Relaxed structures: Pm-3m YPd3(110) on F-43m ZnSe(110)

1 cell of YPd3(110) on 1 of ZnSe(110), with [001] along [1-10]; the film is strained by −2.2% and −2.2% in the plane and +2.3% along its normal. The learned potential PET-MAD placed the film on the substrate, for up to three pairs of terminations. DFT then relaxed up to 6 Å on each side of the interface, with the rest of the substrate held and the rest of the film rigid, and the same atoms of each slab alone.

The interface (12 Pd, 10 Se, 4 Y and 10 Zn atoms), relaxed in r2SCAN+rVV10:
36
Lattice="3.9914 0 0 0 5.6447 0 0 0 44.8" pbc="T T F"
Se 3.988 4.357 7.066
Zn 1.991 3.236 7.699
Zn 0.001 5.633 9.135
Se 1.995 1.408 9.236
Zn 1.997 2.833 11.235
Se 0.001 4.252 11.191
Zn 0 0 13.205
Se 1.996 1.411 13.205
Zn 1.996 2.822 15.2
Se 0 4.234 15.2
Zn 0 0 17.196
Se 1.996 1.411 17.196
Zn 1.996 2.822 19.192
Se 0 4.234 19.192
Zn 3.989 0.027 21.166
Se 1.994 1.422 21.192
Se 3.989 4.233 23.142
Zn 1.993 2.819 23.208
Se 1.99 1.444 25.239
Zn 3.985 5.276 25.342
Pd 1.988 3.798 26.331
Y 3.984 1.947 27.493
Pd 3.984 4.833 27.82
Pd 1.988 3.414 29.131
Pd 1.988 0.609 29.166
Pd 3.984 2.021 30.564
Y 3.984 4.84 30.704
Pd 1.988 0.612 32.094
Pd 1.988 3.435 32.094
Y 3.984 2.018 33.534
Pd 3.984 4.838 33.595
Pd 1.987 0.592 35.024
Pd 1.988 3.469 35.036
Pd 3.985 2.081 36.351
Y 3.984 4.846 36.626
Pd 1.988 0.956 37.745

The strained slab of Pm-3m YPd3(110) alone (12 Pd and 4 Y atoms), relaxed in r2SCAN+rVV10:
16
Lattice="3.9914 0 0 0 5.6447 0 0 0 25.6" pbc="T T F"
Pd 1.984 3.651 7.176
Y 3.98 1.94 8.314
Pd 3.98 4.837 8.514
Pd 1.984 0.598 9.853
Pd 1.984 3.387 9.863
Pd 3.98 1.991 11.296
Y 3.98 4.814 11.374
Pd 1.984 0.588 12.799
Pd 1.984 3.41 12.799
Y 3.98 1.994 14.239
Pd 3.981 4.813 14.3
Pd 1.984 0.567 15.729
Pd 1.984 3.444 15.741
Pd 3.981 2.056 17.056
Y 3.981 4.822 17.331
Pd 1.984 0.931 18.45

The interface (12 Pd, 10 Se, 4 Y and 10 Zn atoms), relaxed in r2SCAN+rVV10:
36
Lattice="3.9914 0 0 0 5.6447 0 0 0 43.2" pbc="T T F"
Se 3.988 4.357 6.559
Zn 1.991 3.236 7.191
Zn 0.001 5.633 8.628
Se 1.995 1.408 8.729
Zn 1.997 2.833 10.727
Se 0.001 4.252 10.684
Zn 0 0 12.697
Se 1.996 1.411 12.697
Zn 1.996 2.822 14.693
Se 0 4.234 14.693
Zn 0 0 16.688
Se 1.996 1.411 16.688
Zn 1.996 2.822 18.684
Se 0 4.234 18.684
Se 1.999 1.396 20.654
Zn 0.003 5.636 20.703
Zn 2.001 2.898 22.551
Se 0.005 4.254 22.72
Se 2.003 1.422 24.532
Zn 0.008 5.456 24.901
Pd 2.005 2.954 26.427
Pd 2.005 5.579 26.514
Y 0.009 1.542 27.86
Pd 0.009 4.332 27.883
Pd 2.005 0.106 29.342
Pd 2.005 2.928 29.349
Pd 0.009 1.515 30.805
Y 0.009 4.342 30.816
Pd 2.005 0.103 32.271
Pd 2.004 2.929 32.272
Y 0.008 1.517 33.721
Pd 0.01 4.341 33.779
Pd 2.005 0.091 35.257
Pd 2.006 2.942 35.257
Pd 0.01 1.516 36.565
Y 0.009 4.343 36.638

The strained slab of Pm-3m YPd3(110) alone (12 Pd and 4 Y atoms), relaxed in r2SCAN+rVV10:
16
Lattice="3.9914 0 0 0 5.6447 0 0 0 24" pbc="T T F"
Pd 2.007 0.09 6.955
Pd 2.007 2.985 6.955
Y 0.011 1.537 8.267
Pd 0.011 4.36 8.304
Pd 2.007 0.131 9.771
Pd 2.007 2.944 9.771
Pd 0.011 1.537 11.232
Y 0.011 4.359 11.215
Pd 2.007 0.123 12.685
Pd 2.007 2.949 12.686
Y 0.01 1.537 14.136
Pd 0.013 4.361 14.194
Pd 2.008 0.111 15.672
Pd 2.009 2.963 15.672
Pd 0.013 1.536 16.98
Y 0.012 4.364 17.052

The interface (12 Pd, 10 Se, 4 Y and 10 Zn atoms), relaxed in r2SCAN+rVV10:
36
Lattice="3.9914 0 0 0 5.6447 0 0 0 44.8" pbc="T T F"
Se 3.988 4.357 7.288
Zn 1.991 3.236 7.921
Zn 0.001 5.633 9.357
Se 1.995 1.408 9.458
Se 0.001 4.252 11.413
Zn 1.997 2.833 11.457
Zn 0 0 13.427
Se 1.996 1.411 13.427
Zn 1.996 2.822 15.422
Se 0 4.234 15.422
Zn 0 0 17.418
Se 1.996 1.411 17.418
Zn 1.996 2.822 19.414
Se 0 4.234 19.414
Se 1.994 1.369 21.352
Zn 3.989 5.606 21.471
Zn 1.993 2.895 23.217
Se 3.988 4.235 23.52
Se 1.99 1.278 25.085
Zn 3.984 5.53 25.804
Y 1.985 2.859 27.386
Pd 1.987 5.628 27.412
Pd 3.982 1.42 28.834
Pd 3.982 4.232 28.792
Pd 1.986 2.826 30.276
Y 1.986 5.639 30.343
Pd 3.981 1.433 31.767
Pd 3.981 4.236 31.767
Pd 1.985 0.008 33.219
Y 1.986 2.829 33.262
Pd 3.981 1.409 34.683
Pd 3.982 4.252 34.681
Pd 1.987 2.831 36.143
Y 1.986 0.008 36.196
Pd 3.981 1.457 37.513
Pd 3.983 4.202 37.514

The strained slab of Pm-3m YPd3(110) alone (12 Pd and 4 Y atoms), relaxed in r2SCAN+rVV10:
16
Lattice="3.9914 0 0 0 5.6447 0 0 0 24" pbc="T T F"
Pd 1.983 0.013 7.006
Y 1.983 2.835 6.984
Pd 3.979 1.428 8.308
Pd 3.979 4.241 8.307
Pd 1.983 2.834 9.805
Y 1.983 0.011 9.883
Pd 3.978 1.432 11.3
Pd 3.979 4.235 11.301
Pd 1.982 0.011 12.754
Y 1.983 2.832 12.797
Pd 3.978 1.412 14.218
Pd 3.979 4.255 14.216
Y 1.983 0.011 15.731
Pd 1.984 2.835 15.678
Pd 3.978 1.46 17.048
Pd 3.98 4.206 17.049
